Relaxed structures: Fm-3m CsF(100) on Ia-3 Y2O3(110)

9 cells of CsF(100) on 2 of Y2O3(110), with [01-3] along [1-1-1]; the film is strained by +2.7% and −3.2% in the plane and +0.5% along its normal. The learned potential PET-MAD placed the film on the substrate, for up to three pairs of terminations. DFT then relaxed up to 6 Å on each side of the interface, with the rest of the substrate held and the rest of the film rigid, and the same atoms of each slab alone.

The interface (63 Cs, 63 F, 120 O and 80 Y atoms), relaxed in r2SCAN+rVV10:
326
Lattice="9.167 0 0 3.0557 17.2855 0 0 0 51.2" pbc="T T F"
O 3.828 2.338 6.717
O 0.858 4.26 6.654
O 9.94 10.981 6.717
O 6.97 12.902 6.654
Y 4.315 0.217 6.843
Y 10.426 8.86 6.843
O 6.652 5.924 6.872
O 2.449 6.985 6.915
O 3.596 14.566 6.872
O 8.56 15.627 6.915
Y 1.542 2.227 7.022
Y 4.61 6.529 7.049
Y 7.653 10.87 7.022
Y 10.722 15.171 7.049
O 8.508 1.963 7.225
Y 7.928 4.171 7.196
O 5.452 10.606 7.225
Y 4.872 12.814 7.196
O 2.268 0.02 7.261
O 8.379 8.663 7.261
Y 1.724 5.346 8.363
Y 7.836 13.989 8.363
O 4.039 5.229 8.64
O 5.252 7.834 8.598
O 10.151 13.872 8.64
O 11.364 16.477 8.598
O 5.252 0.819 8.662
Y 7.452 7.266 8.673
O 2.197 9.462 8.662
Y 4.396 15.909 8.673
Y 4.409 2.998 8.753
Y 10.521 11.641 8.753
O 2.087 3.108 8.94
O 6.603 3.384 8.895
O 8.701 5.402 8.897
O 8.198 11.751 8.94
O 3.547 12.027 8.895
O 5.646 14.044 8.897
Y 7.477 1.26 9.001
Y 4.421 9.903 9.001
O 8.435 8.544 10.31
O 5.38 17.187 10.31
O 2.057 6.441 10.385
Y 4.379 6.633 10.43
O 8.169 15.084 10.385
Y 10.491 15.276 10.43
O 8.705 2.312 10.576
Y 7.652 4.332 10.649
O 5.65 10.955 10.576
Y 4.597 12.975 10.649
Y 4.58 0.002 10.663
O 6.586 6.342 10.711
Y 10.691 8.645 10.663
O 3.531 14.985 10.711
Y 1.736 2.026 10.88
O 4.054 2.213 10.881
Y 7.847 10.668 10.88
O 10.165 10.855 10.881
O 6.852 0.077 10.973
O 3.796 8.72 10.973
O 6.584 3.242 12.349
Y 7.838 7.422 12.27
O 3.529 11.884 12.349
Y 4.782 16.065 12.27
O 8.694 5.26 12.431
O 4.05 5.587 12.358
O 5.638 13.903 12.431
O 10.161 14.229 12.358
Y 7.838 1.361 12.513
Y 1.726 5.683 12.513
Y 4.782 10.004 12.513
Y 7.838 14.325 12.513
O 2.061 3.468 12.596
O 8.173 12.111 12.596
O 0.862 0.806 12.677
O 10.028 7.841 12.668
O 6.973 9.449 12.677
O 6.973 16.484 12.668
Y 4.385 3.381 12.756
Y 10.496 12.024 12.756
Y 7.441 4.462 14.141
O 6.838 6.713 14.146
O 3.917 8.638 14.065
Y 4.385 13.105 14.141
O 3.783 15.356 14.146
O 10.028 17.281 14.065
O 3.783 1.839 14.303
O 9.894 10.482 14.303
Y 1.528 2.161 14.384
Y 4.583 6.482 14.384
Y 7.639 10.803 14.384
Y 10.695 15.125 14.384
O 8.44 2.482 14.466
O 5.385 11.125 14.466
O 2.329 6.251 14.622
Y 1.726 8.502 14.628
O 8.44 14.893 14.622
Y 7.838 17.145 14.628
O 5.25 4.326 14.704
O 11.361 12.969 14.704
Y 7.838 0.94 16.012
Y 4.782 9.583 16.012
O 2.194 3.515 16.092
O 8.306 5.123 16.1
O 8.306 12.158 16.092
O 5.25 13.766 16.1
O 0.994 0.853 16.173
O 7.106 9.496 16.173
Y 4.385 2.96 16.256
Y 7.441 7.282 16.256
O 9.64 7.704 16.338
Y 10.496 11.603 16.256
Y 4.385 15.924 16.256
O 6.584 16.347 16.338
O 5.638 1.08 16.419
O 5.117 7.377 16.411
O 2.583 9.722 16.419
O 11.228 16.02 16.411
Y 1.329 5.542 16.499
Y 7.441 14.185 16.499
O 5.385 4.231 17.807
O 2.329 12.874 17.807
O 8.173 2.119 17.889
Y 1.329 2.301 17.883
O 5.117 10.761 17.889
Y 7.441 10.944 17.883
O 2.583 6.624 18.045
O 8.694 15.267 18.045
Y 4.583 0 18.127
Y 7.639 4.321 18.127
Y 1.528 8.643 18.127
Y 4.583 12.964 18.127
O 3.529 2.018 18.208
O 9.64 10.661 18.208
O 9.894 4.412 18.446
Y 4.782 6.342 18.37
O 7.106 6.524 18.364
O 6.838 13.055 18.446
Y 10.894 14.984 18.37
O 4.05 15.167 18.364
O 1.024 1.222 19.814
Y 4.811 3.105 19.751
O 9.605 7.55 19.826
O 7.075 9.883 19.823
Y 10.877 11.758 19.787
O 6.603 16.205 19.829
O 5.673 0.932 19.89
O 2.557 9.573 19.941
Y 7.869 1.343 19.974
Y 1.738 5.676 19.998
Y 4.744 10.01 19.986
Y 7.862 14.337 19.968
O 7.003 3.527 20.146
O 3.915 5.128 20.15
O 5.094 7.796 20.058
O 11.245 16.412 20.119
Y 7.393 7.697 20.197
O 3.907 12.179 20.187
O 10.041 13.78 20.182
Y 4.391 16.321 20.233
O 6.928 12.936 21.499
Y 4.461 0.143 21.626
O 3.849 2.368 21.605
O 0.932 4.285 21.552
Y 10.431 8.739 21.612
O 9.8 10.982 21.609
O 6.792 6.164 21.757
Y 7.548 10.774 21.848
Y 1.61 2.159 21.851
Y 4.524 6.481 21.914
O 3.813 14.809 21.85
O 8.46 15.436 21.927
O 8.511 1.929 22.05
O 2.303 6.797 21.953
Y 10.72 15.108 22.032
Y 7.88 4.208 22.108
O 5.302 10.531 22.122
O 8.243 8.639 22.239
Y 4.701 12.796 22.245
O 5.33 17.279 22.18
Y 7.821 13.788 23.285
Y 1.761 5.144 23.494
O 4.021 5.102 23.524
O 10.035 13.646 23.526
O 5.385 0.817 23.552
Y 7.371 7.243 23.58
O 5.25 7.869 23.609
O 2.016 9.346 23.608
Y 4.472 2.987 23.699
O 6.683 3.343 23.699
Y 10.282 11.498 23.735
Y 4.537 15.982 23.658
O 11.562 16.528 23.697
Y 7.471 1.225 23.793
O 2.138 2.982 23.831
O 8.767 5.608 23.758
Y 4.079 9.753 23.83
O 7.99 11.631 23.847
O 3.387 11.857 23.758
O 5.752 14.175 23.924
F 5.371 16.993 25.483
F 1.764 5.407 25.828
F 7.984 1.616 25.932
F 7.415 7.46 25.869
F 4.6 3.071 26.014
F 9.884 11.051 25.989
Cs 4.502 6.324 26.059
Cs 10.289 8.216 26.133
F 4.102 9.582 26.065
Cs 6.939 10.227 26.106
Cs 7.762 4.441 26.159
Cs 5.149 0.188 26.381
Cs 2.806 12.979 26.352
Cs 1.822 2.445 26.481
Cs 7.258 13.816 26.639
F 9.676 15.042 26.853
Cs 2.92 16.492 26.888
F 4.874 14.647 27.635
Cs 4.995 3.45 29.214
Cs 3.313 9.276 29.168
F 6.085 10.16 29.225
F 7.766 4.612 29.348
Cs 1.432 5.448 29.321
F 4.159 6.397 29.283
Cs 6.921 7.353 29.306
F 9.722 8.275 29.272
F 5.886 0.625 29.366
F 2.266 2.551 29.446
Cs 8.801 11.104 29.398
F 2.233 12.077 29.437
F 7.563 13.851 29.518
Cs 6.22 16.705 29.473
Cs 8.564 1.832 29.554
Cs 4.926 12.802 29.629
Cs 10.207 14.923 29.591
F 3.419 16.536 29.719
Cs 6.146 0.589 32.405
F 8.862 1.55 32.405
Cs 2.412 2.51 32.405
F 5.128 3.47 32.405
Cs 7.844 4.43 32.405
F 1.393 5.391 32.405
Cs 4.109 6.351 32.405
F 6.825 7.311 32.405
Cs 9.541 8.272 32.405
F 3.091 9.232 32.405
Cs 5.807 10.192 32.405
F 8.523 11.152 32.405
Cs 11.239 12.113 32.405
F 4.788 13.073 32.405
Cs 7.504 14.033 32.405
F 10.221 14.994 32.405
Cs 3.77 15.954 32.405
F 6.486 16.914 32.405
F 6.146 0.589 35.395
Cs 8.862 1.55 35.395
F 2.412 2.51 35.395
Cs 5.128 3.47 35.395
F 7.844 4.43 35.395
Cs 1.393 5.391 35.395
F 4.109 6.351 35.395
Cs 6.825 7.311 35.395
F 9.541 8.272 35.395
Cs 3.091 9.232 35.395
F 5.807 10.192 35.395
Cs 8.523 11.152 35.395
F 11.239 12.113 35.395
Cs 4.788 13.073 35.395
F 7.504 14.033 35.395
Cs 10.221 14.994 35.395
F 3.77 15.954 35.395
Cs 6.486 16.914 35.395
Cs 6.146 0.589 38.384
F 8.862 1.55 38.384
Cs 2.412 2.51 38.384
F 5.128 3.47 38.384
Cs 7.844 4.43 38.384
F 1.393 5.391 38.384
Cs 4.109 6.351 38.384
F 6.825 7.311 38.384
Cs 9.541 8.272 38.384
F 3.091 9.232 38.384
Cs 5.807 10.192 38.384
F 8.523 11.152 38.384
Cs 11.239 12.113 38.384
F 4.788 13.073 38.384
Cs 7.504 14.033 38.384
F 10.221 14.994 38.384
Cs 3.77 15.954 38.384
F 6.486 16.914 38.384
Cs 8.869 1.557 41.381
Cs 5.134 3.478 41.381
Cs 1.399 5.398 41.381
Cs 6.832 7.319 41.381
Cs 3.097 9.24 41.381
Cs 8.529 11.16 41.381
Cs 4.794 13.081 41.381
Cs 10.227 15.001 41.381
Cs 6.492 16.922 41.381
F 6.15 0.596 41.453
F 2.415 2.517 41.453
F 7.847 4.437 41.453
F 4.113 6.358 41.453
F 9.545 8.278 41.453
F 5.81 10.199 41.453
F 11.243 12.12 41.453
F 7.508 14.04 41.453
F 3.773 15.961 41.453
F 8.86 1.549 44.289
F 5.125 3.47 44.289
F 1.39 5.39 44.289
F 6.822 7.311 44.289
F 3.088 9.232 44.289
F 8.52 11.152 44.289
F 4.785 13.073 44.289
F 10.218 14.993 44.289
F 6.483 16.914 44.289
Cs 6.144 0.591 44.406
Cs 2.409 2.511 44.406
Cs 7.842 4.432 44.406
Cs 4.107 6.352 44.406
Cs 9.54 8.273 44.406
Cs 5.805 10.194 44.406
Cs 11.237 12.114 44.406
Cs 7.502 14.035 44.406
Cs 3.768 15.955 44.406

The strained slab of Fm-3m CsF(100) alone (63 Cs and 63 F atoms), relaxed in r2SCAN+rVV10:
126
Lattice="9.167 0 0 3.0557 17.2855 0 0 0 32" pbc="T T F"
Cs 6.167 0.618 6.973
Cs 2.431 2.539 6.995
Cs 7.864 4.457 6.979
Cs 4.128 6.376 6.971
Cs 9.556 8.304 6.979
Cs 5.826 10.221 6.977
Cs 11.255 12.144 6.99
Cs 7.521 14.064 6.979
Cs 3.783 15.986 6.977
F 8.879 1.581 7.096
F 5.149 3.499 7.093
F 1.411 5.419 7.098
F 6.84 7.339 7.095
F 3.107 9.257 7.102
F 8.538 11.185 7.096
F 4.804 13.101 7.097
F 10.239 15.02 7.099
F 6.502 16.944 7.103
F 6.156 0.636 9.937
F 7.85 4.475 9.944
F 4.121 6.389 9.941
F 9.547 8.325 9.948
F 5.816 10.237 9.943
F 11.25 12.161 9.949
F 7.519 14.077 9.945
F 3.781 15.999 9.939
Cs 8.872 1.593 10.019
F 2.416 2.563 9.957
Cs 5.141 3.512 10.018
Cs 1.396 5.444 10.022
Cs 6.837 7.352 10.018
Cs 3.105 9.267 10.023
Cs 8.535 11.194 10.021
Cs 4.804 13.113 10.017
Cs 10.237 15.038 10.023
Cs 6.503 16.951 10.022
Cs 6.167 0.615 13.029
F 8.883 1.575 13.029
Cs 2.432 2.536 13.029
F 5.148 3.496 13.029
Cs 7.864 4.456 13.029
F 1.414 5.417 13.029
Cs 4.13 6.377 13.029
F 6.846 7.337 13.029
Cs 9.562 8.297 13.029
F 3.111 9.258 13.029
Cs 5.827 10.218 13.029
F 8.544 11.178 13.029
Cs 11.26 12.139 13.029
F 4.809 13.099 13.029
Cs 7.525 14.059 13.029
F 10.241 15.02 13.029
Cs 3.79 15.98 13.029
F 6.506 16.94 13.029
F 6.167 0.615 16.018
Cs 8.883 1.575 16.018
F 2.432 2.536 16.018
Cs 5.148 3.496 16.018
F 7.864 4.456 16.018
Cs 1.414 5.417 16.018
F 4.13 6.377 16.018
Cs 6.846 7.337 16.018
F 9.562 8.297 16.018
Cs 3.111 9.258 16.018
F 5.827 10.218 16.018
Cs 8.544 11.178 16.018
F 11.26 12.139 16.018
Cs 4.809 13.099 16.018
F 7.525 14.059 16.018
Cs 10.241 15.02 16.018
F 3.79 15.98 16.018
Cs 6.506 16.94 16.018
Cs 6.167 0.615 19.008
F 8.883 1.575 19.008
Cs 2.432 2.536 19.008
F 5.148 3.496 19.008
Cs 7.864 4.456 19.008
F 1.414 5.417 19.008
Cs 4.13 6.377 19.008
F 6.846 7.337 19.008
Cs 9.562 8.297 19.008
F 3.111 9.258 19.008
Cs 5.827 10.218 19.008
F 8.544 11.178 19.008
Cs 11.26 12.139 19.008
F 4.809 13.099 19.008
Cs 7.525 14.059 19.008
F 10.241 15.02 19.008
Cs 3.79 15.98 19.008
F 6.506 16.94 19.008
Cs 8.889 1.583 22.005
Cs 5.155 3.503 22.005
Cs 1.42 5.424 22.005
Cs 6.852 7.345 22.005
Cs 3.118 9.265 22.005
Cs 8.55 11.186 22.005
Cs 4.815 13.107 22.005
Cs 10.247 15.027 22.005
Cs 6.513 16.948 22.005
F 6.17 0.622 22.076
F 2.436 2.542 22.076
F 7.868 4.463 22.076
F 4.133 6.384 22.076
F 9.566 8.304 22.076
F 5.831 10.225 22.076
F 11.263 12.146 22.076
F 7.529 14.066 22.076
F 3.794 15.987 22.076
F 8.88 1.575 24.913
F 5.146 3.495 24.913
F 1.411 5.416 24.913
F 6.843 7.337 24.913
F 3.108 9.257 24.913
F 8.541 11.178 24.913
F 4.806 13.098 24.913
F 10.238 15.019 24.913
F 6.504 16.94 24.913
Cs 6.165 0.616 25.029
Cs 2.43 2.537 25.029
Cs 7.863 4.457 25.029
Cs 4.128 6.378 25.029
Cs 9.56 8.299 25.029
Cs 5.825 10.219 25.029
Cs 11.258 12.14 25.029
Cs 7.523 14.061 25.029
Cs 3.788 15.981 25.029
